Relaxed structures: P42/ncm AuI(001) on F-43m AlP(110)

6 cells of AuI(001) on 5 of AlP(110), with [120] along [1-11]; the film is strained by +1.0% and −4.8% in the plane and +2.1% along its normal. The learned potential PET-MAD placed the film on the substrate, for up to three pairs of terminations. DFT then relaxed up to 6 Å on each side of the interface, with the rest of the substrate held and the rest of the film rigid, and the same atoms of each slab alone.

The interface (50 Al, 36 Au, 36 I and 50 P atoms), relaxed in r2SCAN+rVV10:
172
Lattice="-7.7267 5.4636 0 -3.8633 -10.9272 0 0 0 53.76" pbc="T T F"
P -3.868 -9.705 7.005
P -7.732 -4.241 7.005
P -3.868 -4.241 7.005
P -7.732 1.223 7.005
P -3.868 1.223 7.005
Al -5.799 -8.601 7.613
Al -9.663 -3.137 7.613
Al -5.799 -3.137 7.613
Al -1.936 -3.137 7.613
Al -5.799 2.326 7.613
Al -3.864 -10.924 9.027
Al -7.728 -5.461 9.027
Al -3.864 -5.461 9.027
Al -7.728 0.003 9.027
Al -3.864 0.003 9.027
P -5.797 -6.829 9.122
P -9.66 -1.365 9.122
P -5.797 -1.365 9.122
P -1.934 -1.365 9.122
P -5.797 4.099 9.122
P -3.863 -9.585 11.02
P -7.727 -4.122 11.02
P -3.863 -4.122 11.02
P -7.727 1.342 11.02
P -3.863 1.342 11.02
Al -5.794 -8.21 11.059
Al -9.657 -2.747 11.059
Al -5.794 -2.747 11.059
Al -1.93 -2.747 11.059
Al -5.794 2.717 11.059
P -5.795 -6.83 12.967
Al -7.727 -5.464 12.967
Al -3.863 -5.464 12.967
P -9.658 -1.366 12.967
P -5.795 -1.366 12.967
P -1.932 -1.366 12.967
Al -7.727 0 12.967
Al -3.863 0 12.967
Al 0 0 12.967
P -5.795 4.098 12.967
P -3.863 -9.561 14.899
Al -5.795 -8.195 14.899
P -7.727 -4.098 14.899
P -3.863 -4.098 14.899
Al -9.658 -2.732 14.899
Al -5.795 -2.732 14.899
Al -1.932 -2.732 14.899
P -7.727 1.366 14.899
P -3.863 1.366 14.899
Al -5.795 2.732 14.899
P -5.795 -6.83 16.83
Al -7.727 -5.464 16.83
Al -3.863 -5.464 16.83
P -9.658 -1.366 16.83
P -5.795 -1.366 16.83
P -1.932 -1.366 16.83
Al -7.727 0 16.83
Al -3.863 0 16.83
Al 0 0 16.83
P -5.795 4.098 16.83
P -3.863 -9.561 18.762
Al -5.795 -8.195 18.762
P -7.727 -4.098 18.762
P -3.863 -4.098 18.762
Al -9.658 -2.732 18.762
Al -5.795 -2.732 18.762
Al -1.932 -2.732 18.762
P -7.727 1.366 18.762
P -3.863 1.366 18.762
Al -5.795 2.732 18.762
P -5.796 -6.853 20.718
Al -7.725 -5.471 20.681
Al -3.864 -5.474 20.683
P -9.66 -1.391 20.716
P -5.795 -1.393 20.717
P -1.932 -1.391 20.714
Al -7.728 -0.015 20.677
Al -3.864 -0.014 20.679
P -5.794 4.079 20.706
Al -7.728 5.454 20.678
P -3.864 -9.544 22.617
P -7.726 -4.087 22.626
P -3.863 -4.096 22.632
P -7.73 1.366 22.618
P -3.864 1.37 22.621
Al -5.8 -8.18 22.717
Al -9.658 -2.713 22.718
Al -5.791 -2.719 22.716
Al -1.932 -2.722 22.709
Al -5.798 2.733 22.684
Al -7.721 -5.852 24.145
Al -7.725 5.084 24.133
Al -3.869 -5.851 24.169
Al -7.723 -0.386 24.154
Al -3.873 -0.374 24.165
P -9.657 -1.506 24.75
P -5.794 -1.515 24.75
P -1.93 -1.491 24.721
P -5.797 3.948 24.699
P -5.801 -6.983 24.755
I -5.643 -4.667 27.924
I -3.716 0.8 27.898
I -3.693 -8.335 27.998
I -1.782 -2.881 28.026
I -9.49 -6.489 28.124
I -7.559 -1.044 28.09
Au -6.103 -6.04 30.145
Au -5.153 -3.316 30.148
Au -4.184 -0.569 30.124
Au -3.214 2.143 30.135
Au -4.192 -9.694 30.206
Au -3.216 -6.976 30.218
Au -2.248 -4.237 30.238
Au -1.289 -1.512 30.232
Au -9.015 -5.126 30.323
Au -8.051 -2.399 30.3
Au -7.083 0.337 30.283
Au -6.105 3.06 30.319
I -6.597 -7.418 32.343
I -4.645 -1.935 32.338
I -2.764 -5.61 32.432
I -0.806 -0.121 32.421
I -8.505 -3.754 32.514
I -6.6 1.675 32.503
I -3.696 -8.324 35.23
I -9.491 -6.503 35.23
I -5.628 -4.681 35.23
I -1.765 -2.86 35.23
I -7.56 -1.039 35.23
I -3.696 0.782 35.23
Au -5.141 -7.861 37.389
Au -8.037 -6.95 37.386
Au -4.173 -5.129 37.386
Au -7.073 -4.218 37.389
Au -9.968 -3.308 37.386
Au -3.21 -2.397 37.389
Au -6.105 -1.486 37.386
Au -9.005 -0.576 37.389
Au -2.242 0.335 37.386
Au -5.141 1.246 37.389
Au -8.037 2.156 37.386
Au -7.073 4.888 37.389
I -6.59 -7.4 39.544
I -2.727 -5.579 39.544
I -8.522 -3.758 39.544
I -4.658 -1.936 39.544
I -0.795 -0.115 39.544
I -6.59 1.706 39.544
I -3.698 -8.312 42.332
I -9.493 -6.491 42.332
I -5.63 -4.67 42.332
I -1.767 -2.849 42.332
I -7.562 -1.028 42.332
I -3.698 0.793 42.332
Au -4.179 -9.684 44.547
Au -3.213 -6.946 44.548
Au -6.111 -6.041 44.547
Au -9.008 -5.125 44.548
Au -2.248 -4.22 44.547
Au -5.145 -3.304 44.548
Au -8.043 -2.399 44.547
Au -1.282 -1.483 44.548
Au -4.179 -0.578 44.547
Au -7.077 0.339 44.548
Au -3.213 2.16 44.548
Au -6.111 3.065 44.547
I -6.597 -7.401 46.766
I -2.733 -5.58 46.766
I -8.528 -3.759 46.766
I -4.665 -1.937 46.766
I -0.802 -0.116 46.766
I -6.597 1.705 46.766

The strained slab of P42/ncm AuI(001) alone (36 Au and 36 I atoms), relaxed in r2SCAN+rVV10:
72
Lattice="-7.7267 5.4636 0 -3.8633 -10.9272 0 0 0 32" pbc="T T F"
I -3.698 -8.309 6.639
I -9.493 -6.488 6.639
I -5.63 -4.667 6.639
I -1.766 -2.845 6.639
I -7.561 -1.024 6.639
I -3.698 0.797 6.639
Au -4.177 -9.676 8.844
Au -3.213 -6.946 8.845
Au -6.109 -6.034 8.844
Au -9.008 -5.124 8.845
Au -2.245 -4.212 8.844
Au -5.144 -3.303 8.845
Au -8.041 -2.391 8.844
Au -1.281 -1.482 8.845
Au -4.177 -0.57 8.844
Au -7.076 0.339 8.845
Au -3.213 2.16 8.845
Au -6.109 3.072 8.844
I -6.591 -7.4 11.046
I -2.728 -5.578 11.046
I -8.523 -3.757 11.046
I -4.659 -1.936 11.046
I -0.796 -0.115 11.046
I -6.591 1.706 11.046
I -3.685 -8.318 13.831
I -9.48 -6.497 13.831
I -5.617 -4.676 13.831
I -1.753 -2.855 13.831
I -7.548 -1.034 13.831
I -3.685 0.788 13.831
Au -5.13 -7.855 15.989
Au -8.026 -6.945 15.986
Au -4.162 -5.124 15.986
Au -7.062 -4.213 15.989
Au -9.957 -3.302 15.986
Au -3.199 -2.392 15.989
Au -6.094 -1.481 15.986
Au -8.994 -0.57 15.989
Au -2.231 0.34 15.986
Au -5.13 1.251 15.989
Au -8.025 2.161 15.986
Au -7.062 4.893 15.989
I -6.579 -7.395 18.145
I -2.716 -5.573 18.145
I -8.511 -3.752 18.145
I -4.647 -1.931 18.145
I -0.784 -0.11 18.145
I -6.579 1.711 18.145
I -3.687 -8.307 20.932
I -9.482 -6.486 20.932
I -5.619 -4.665 20.932
I -1.755 -2.844 20.932
I -7.55 -1.022 20.932
I -3.687 0.799 20.932
Au -4.168 -9.678 23.147
Au -3.202 -6.941 23.148
Au -6.1 -6.036 23.147
Au -8.997 -5.12 23.148
Au -2.236 -4.215 23.147
Au -5.134 -3.298 23.148
Au -8.031 -2.394 23.147
Au -1.271 -1.477 23.148
Au -4.168 -0.572 23.147
Au -7.066 0.344 23.148
Au -3.202 2.165 23.148
Au -6.1 3.07 23.147
I -6.586 -7.396 25.366
I -2.722 -5.574 25.366
I -8.517 -3.753 25.366
I -4.654 -1.932 25.366
I -0.79 -0.111 25.366
I -6.586 1.71 25.366
